Relaxed structures from a DFT study of these cases:
- Si in place of one Ti atom in the top plane of the Si/Ti-terminated C54-TiSi2(131) surface; axes a < b < c
- Si in place of one Ti atom 0.6 Å below the Si/Ti-terminated C54-TiSi2(131) surface; axes a < b < c
- Si in place of one Ti atom 2.8 Å below the Si/Ti-terminated C54-TiSi2(131) surface; axes a < b < c
- Si in place of one Ti atom 4.6 Å below the Si/Ti-terminated C54-TiSi2(131) surface; axes a < b < c

They can include metastable forms, forms that only their symmetry keeps from distorting, and reference structures, such as a clean host or a free molecule. Many lattices were held, and may come from another functional. Learned potentials proposed many of the starting structures, and made any amorphous part.

A slab (41 Si and 19 Ti atoms), relaxed in rev-vdW-DF2 with the first 18 atoms held:
60
Lattice="8.3057 0 0 -4.139 8.8658 0 0 0 23.3" pbc="T T F"
Si -1.577 3.965 5.5
Si 1.216 3.954 5.54
Ti 3.972 3.96 5.52
Ti -2.25 8.393 5.52
Si 0.507 8.398 5.5
Si 3.299 8.387 5.54
Si 0.493 1.588 6.075
Si 3.285 1.577 6.115
Ti 6.042 1.582 6.095
Ti -0.18 6.015 6.095
Si 2.576 6.021 6.075
Si 5.368 6.01 6.115
Ti -0.194 3.316 7.821
Si 2.562 3.321 7.801
Si 5.355 3.31 7.841
Si -0.868 7.743 7.841
Ti 1.889 7.749 7.821
Si 4.646 7.754 7.801
Si 4.607 0.958 8.319
Si -1.611 5.388 8.324
Ti 1.863 0.941 8.363
Si 7.423 0.933 8.375
Si 1.2 5.36 8.385
Ti 3.951 5.37 8.378
Si 1.181 2.668 10.132
Ti 3.954 2.681 10.11
Si 6.715 2.665 10.085
Ti -2.273 7.099 10.106
Si 0.478 7.092 10.087
Si 3.26 7.091 10.131
Si 0.461 0.307 10.634
Si 3.242 0.304 10.663
Ti 6.005 0.288 10.671
Ti -0.209 4.725 10.704
Si 2.543 4.741 10.691
Si 5.35 4.725 10.688
Ti -0.191 2.013 12.437
Si 2.543 2.038 12.38
Si 5.362 2.005 12.438
Si 4.649 6.437 12.405
Si -0.865 6.427 12.487
Ti 1.862 6.471 12.468
Si 0.351 8.556 12.811
Ti -2.306 8.525 12.941
Si 3.337 8.496 12.914
Si -1.622 4.069 12.975
Ti 3.95 4.07 12.964
Si 1.218 4.067 13.107
Si 6.615 1.523 14.585
Ti 3.968 1.381 14.676
Ti -2.265 5.857 14.68
Si 0.302 5.877 14.678
Si 1.231 1.391 14.763
Si 3.427 5.738 14.814
Si 1.818 7.9 14.895
Ti -0.225 3.443 15.27
Si 2.533 3.492 15.295
Si 5.237 3.55 15.334
Si -3.667 7.942 15.252
Si -1.201 8.056 15.423

A slab (41 Si and 19 Ti atoms), relaxed in rev-vdW-DF2 with the first 18 atoms held:
60
Lattice="8.3057 0 0 -4.139 8.8658 0 0 0 23.3" pbc="T T F"
Si -1.577 3.965 5.5
Si 1.216 3.954 5.54
Ti 3.972 3.96 5.52
Ti -2.25 8.393 5.52
Si 0.507 8.398 5.5
Si 3.299 8.387 5.54
Si 0.493 1.588 6.075
Si 3.285 1.577 6.115
Ti 6.042 1.582 6.095
Ti -0.18 6.015 6.095
Si 2.576 6.021 6.075
Si 5.368 6.01 6.115
Ti -0.194 3.316 7.821
Si 2.562 3.321 7.801
Si 5.355 3.31 7.841
Si -0.868 7.743 7.841
Ti 1.889 7.749 7.821
Si 4.646 7.754 7.801
Si 4.609 0.96 8.322
Si -1.608 5.391 8.32
Ti 1.866 0.939 8.371
Si 7.423 0.93 8.374
Si 1.201 5.363 8.379
Ti 3.946 5.374 8.369
Si 1.21 2.662 10.139
Ti 3.959 2.667 10.119
Si 6.719 2.652 10.081
Ti -2.28 7.11 10.088
Si 0.492 7.097 10.089
Si 3.263 7.117 10.117
Si 0.469 0.319 10.654
Si 3.256 0.295 10.695
Ti 6.002 0.298 10.679
Ti -0.205 4.712 10.709
Si 5.376 4.7 10.694
Si 2.561 4.753 10.657
Si 4.602 6.501 12.164
Si -0.877 6.493 12.337
Ti -0.218 2.016 12.425
Si 2.6 2.03 12.433
Si 5.391 2.021 12.471
Ti 1.878 6.468 12.511
Si 1.194 4.007 12.9
Si -1.632 4.098 12.956
Ti 3.935 4.122 13.042
Ti -2.3 8.51 13.026
Si 3.285 8.52 13.026
Si 0.443 8.553 12.976
Si 4.092 6.296 14.502
Si 1.171 1.479 14.632
Si -0.18 6.029 14.619
Si 6.642 1.391 14.67
Ti 4.022 1.52 14.694
Si 1.982 5.108 14.965
Si 5.509 3.933 15.083
Ti -0.246 3.526 15.244
Ti 1.832 7.751 15.153
Si -0.945 8.154 15.428
Si -3.369 8.183 15.69
Si 2.36 2.985 16.026

A slab (41 Si and 19 Ti atoms), relaxed in rev-vdW-DF2 with the first 18 atoms held:
60
Lattice="8.3057 0 0 -4.139 8.8658 0 0 0 23.3" pbc="T T F"
Si -1.577 3.965 5.5
Si 1.216 3.954 5.54
Ti 3.972 3.96 5.52
Ti -2.25 8.393 5.52
Si 0.507 8.398 5.5
Si 3.299 8.387 5.54
Si 0.493 1.588 6.075
Si 3.285 1.577 6.115
Ti 6.042 1.582 6.095
Ti -0.18 6.015 6.095
Si 2.576 6.021 6.075
Si 5.368 6.01 6.115
Ti -0.194 3.316 7.821
Si 2.562 3.321 7.801
Si 5.355 3.31 7.841
Si -0.868 7.743 7.841
Ti 1.889 7.749 7.821
Si 4.646 7.754 7.801
Si 4.607 0.957 8.316
Si -1.612 5.39 8.328
Ti 1.864 0.941 8.362
Si 7.425 0.929 8.372
Si 1.199 5.365 8.379
Ti 3.947 5.373 8.361
Si 1.197 2.662 10.14
Ti 3.965 2.671 10.11
Si 6.719 2.655 10.085
Ti -2.282 7.106 10.109
Si 0.471 7.096 10.079
Si 3.259 7.093 10.112
Si 0.46 0.31 10.641
Si 3.246 0.304 10.672
Ti 6.001 0.287 10.67
Ti -0.214 4.724 10.725
Si 2.56 4.728 10.669
Si 5.363 4.718 10.725
Si 4.538 6.494 12.261
Ti -0.172 2 12.429
Si 2.589 2.039 12.4
Si 5.384 2.023 12.435
Si -0.866 6.503 12.38
Ti 1.827 6.472 12.406
Si -1.589 4.058 12.943
Ti 3.949 4.1 13.013
Ti -2.322 8.523 12.965
Si 3.267 8.491 13.03
Si 0.434 8.556 12.976
Si 1.257 4.038 13.078
Si 6.658 1.412 14.576
Si -2.422 6.434 14.639
Si 1.349 1.385 14.747
Ti 4.049 1.54 14.688
Si 0.423 5.83 14.664
Si 3.059 5.848 14.668
Si 5.676 4.035 15.091
Ti 1.791 7.895 15.212
Ti -0.137 3.385 15.281
Si 2.537 3.508 15.369
Si -0.837 8.105 15.379
Si 4.365 8.157 15.364

A slab (41 Si and 19 Ti atoms), relaxed in rev-vdW-DF2 with the first 18 atoms held:
60
Lattice="8.3057 0 0 -4.139 8.8658 0 0 0 23.3" pbc="T T F"
Si -1.577 3.965 5.5
Si 1.216 3.954 5.54
Ti 3.972 3.96 5.52
Ti -2.25 8.393 5.52
Si 0.507 8.398 5.5
Si 3.299 8.387 5.54
Si 0.493 1.588 6.075
Si 3.285 1.577 6.115
Ti 6.042 1.582 6.095
Ti -0.18 6.015 6.095
Si 2.576 6.021 6.075
Si 5.368 6.01 6.115
Ti -0.194 3.316 7.821
Si 2.562 3.321 7.801
Si 5.355 3.31 7.841
Si -0.868 7.743 7.841
Ti 1.889 7.749 7.821
Si 4.646 7.754 7.801
Ti 1.867 0.937 8.339
Si 4.607 0.953 8.321
Si -1.61 5.396 8.322
Si 7.426 0.93 8.371
Si 1.205 5.366 8.386
Ti 3.944 5.378 8.385
Si 1.212 2.648 10.129
Ti 3.945 2.665 10.111
Si 6.718 2.664 10.093
Ti -2.292 7.102 10.109
Si 0.481 7.105 10.08
Si 3.263 7.115 10.139
Si 0.468 0.316 10.64
Si 3.271 0.282 10.693
Ti 6.012 0.317 10.666
Ti -0.211 4.708 10.654
Si 5.331 4.715 10.671
Si 2.498 4.752 10.673
Ti -0.208 2.023 12.431
Si 2.536 2.066 12.382
Si -0.812 6.43 12.423
Si 4.779 6.424 12.388
Si 5.331 2.026 12.456
Si -1.619 4.092 12.925
Si 3.225 8.44 12.916
Si 0.546 8.46 12.896
Si 1.164 4.113 12.983
Ti 3.921 4.122 13.036
Ti -2.238 8.506 12.968
Si 2.489 6.087 13.597
Ti 3.953 1.377 14.637
Si 6.601 1.352 14.599
Si 1.234 1.376 14.684
Ti -2.195 5.796 14.686
Si 4.599 7.878 15.109
Ti -0.267 3.403 15.165
Si 5.286 3.487 15.23
Si 0.387 5.781 15.177
Ti 1.93 7.8 15.249
Si -0.776 7.865 15.199
Si 2.483 3.437 15.34
Si 3.666 5.626 15.651

A slab (41 Si and 19 Ti atoms), relaxed in rev-vdW-DF2 with the first 18 atoms held:
60
Lattice="8.3057 0 0 -4.139 8.8658 0 0 0 23.3" pbc="T T F"
Si -1.577 3.965 5.5
Si 1.216 3.954 5.54
Ti 3.972 3.96 5.52
Ti -2.25 8.393 5.52
Si 0.507 8.398 5.5
Si 3.299 8.387 5.54
Si 0.493 1.588 6.075
Si 3.285 1.577 6.115
Ti 6.042 1.582 6.095
Ti -0.18 6.015 6.095
Si 2.576 6.021 6.075
Si 5.368 6.01 6.115
Ti -0.194 3.316 7.821
Si 2.562 3.321 7.801
Si 5.355 3.31 7.841
Si -0.868 7.743 7.841
Ti 1.889 7.749 7.821
Si 4.646 7.754 7.801
Ti 1.861 0.936 8.346
Si 4.605 0.95 8.324
Si -1.608 5.394 8.313
Si 7.42 0.93 8.38
Si 1.212 5.362 8.388
Ti 3.946 5.378 8.386
Si 1.22 2.654 10.123
Ti 3.962 2.656 10.114
Si 6.721 2.663 10.101
Ti -2.284 7.11 10.094
Si 0.508 7.091 10.1
Si 3.264 7.109 10.13
Ti -0.213 4.707 10.64
Si 0.457 0.308 10.663
Si 3.27 0.27 10.681
Ti 6.005 0.305 10.675
Si 5.329 4.723 10.671
Si 2.513 4.767 10.752
Si -1.041 6.447 12.338
Ti -0.195 2.035 12.435
Si 2.588 1.984 12.371
Si 4.584 6.462 12.386
Si 5.391 1.998 12.467
Si -1.625 4.083 12.936
Si 1.315 4.062 12.901
Ti 3.975 4.053 12.941
Si 0.578 8.42 12.972
Ti -2.323 8.524 12.992
Si 3.198 8.483 13.039
Si 0.628 6.035 14.023
Ti 3.97 1.431 14.649
Si 1.234 1.481 14.74
Si 6.643 1.5 14.698
Si 3.391 5.85 14.691
Ti -2.171 5.871 14.685
Si 2.558 3.569 15.209
Ti -0.215 3.657 15.167
Si 4.562 7.977 15.23
Si 5.251 3.58 15.298
Ti 1.822 7.876 15.289
Si -1.071 8.107 15.465
Si 0.044 6.13 16.29

A slab (41 Si and 19 Ti atoms), relaxed in rev-vdW-DF2 with the first 18 atoms held:
60
Lattice="8.3057 0 0 -4.139 8.8658 0 0 0 23.3" pbc="T T F"
Si -1.577 3.965 5.5
Si 1.216 3.954 5.54
Ti 3.972 3.96 5.52
Ti -2.25 8.393 5.52
Si 0.507 8.398 5.5
Si 3.299 8.387 5.54
Si 0.493 1.588 6.075
Si 3.285 1.577 6.115
Ti 6.042 1.582 6.095
Ti -0.18 6.015 6.095
Si 2.576 6.021 6.075
Si 5.368 6.01 6.115
Ti -0.194 3.316 7.821
Si 2.562 3.321 7.801
Si 5.355 3.31 7.841
Si -0.868 7.743 7.841
Ti 1.889 7.749 7.821
Si 4.646 7.754 7.801
Si 4.546 0.985 8.195
Si 7.469 0.938 8.266
Si -1.616 5.383 8.33
Ti 1.862 0.945 8.384
Si 1.216 5.357 8.38
Ti 3.958 5.363 8.361
Si 0.416 7.065 10.018
Si 1.2 2.701 10.125
Ti 3.979 2.696 10.084
Si 6.702 2.661 10.115
Ti -2.262 7.157 10.092
Si 3.355 7.057 10.152
Si 5.972 0.103 10.567
Si 0.55 0.374 10.704
Si 3.17 0.368 10.691
Ti -0.197 4.737 10.686
Si 2.556 4.755 10.654
Si 5.377 4.758 10.69
Si 2.571 2.118 12.388
Si 5.403 2.09 12.373
Si -0.848 6.475 12.439
Ti 1.931 6.531 12.41
Si 4.669 6.538 12.373
Ti -0.167 2.11 12.472
Si -1.634 4.157 12.942
Ti 3.952 4.171 12.941
Si 1.236 4.15 13.047
Si 0.451 8.501 13.03
Ti -2.237 8.596 12.979
Si 3.432 8.534 13.217
Ti 3.981 1.474 14.567
Si 6.589 1.506 14.59
Ti -2.216 5.907 14.681
Si 0.421 5.935 14.681
Si 3.367 5.899 14.728
Si 1.286 1.467 14.771
Ti -0.244 3.503 15.184
Si 2.574 3.562 15.249
Si 5.26 3.595 15.244
Ti 1.872 7.948 15.217
Si -3.669 7.994 15.325
Si -0.879 8.035 15.273
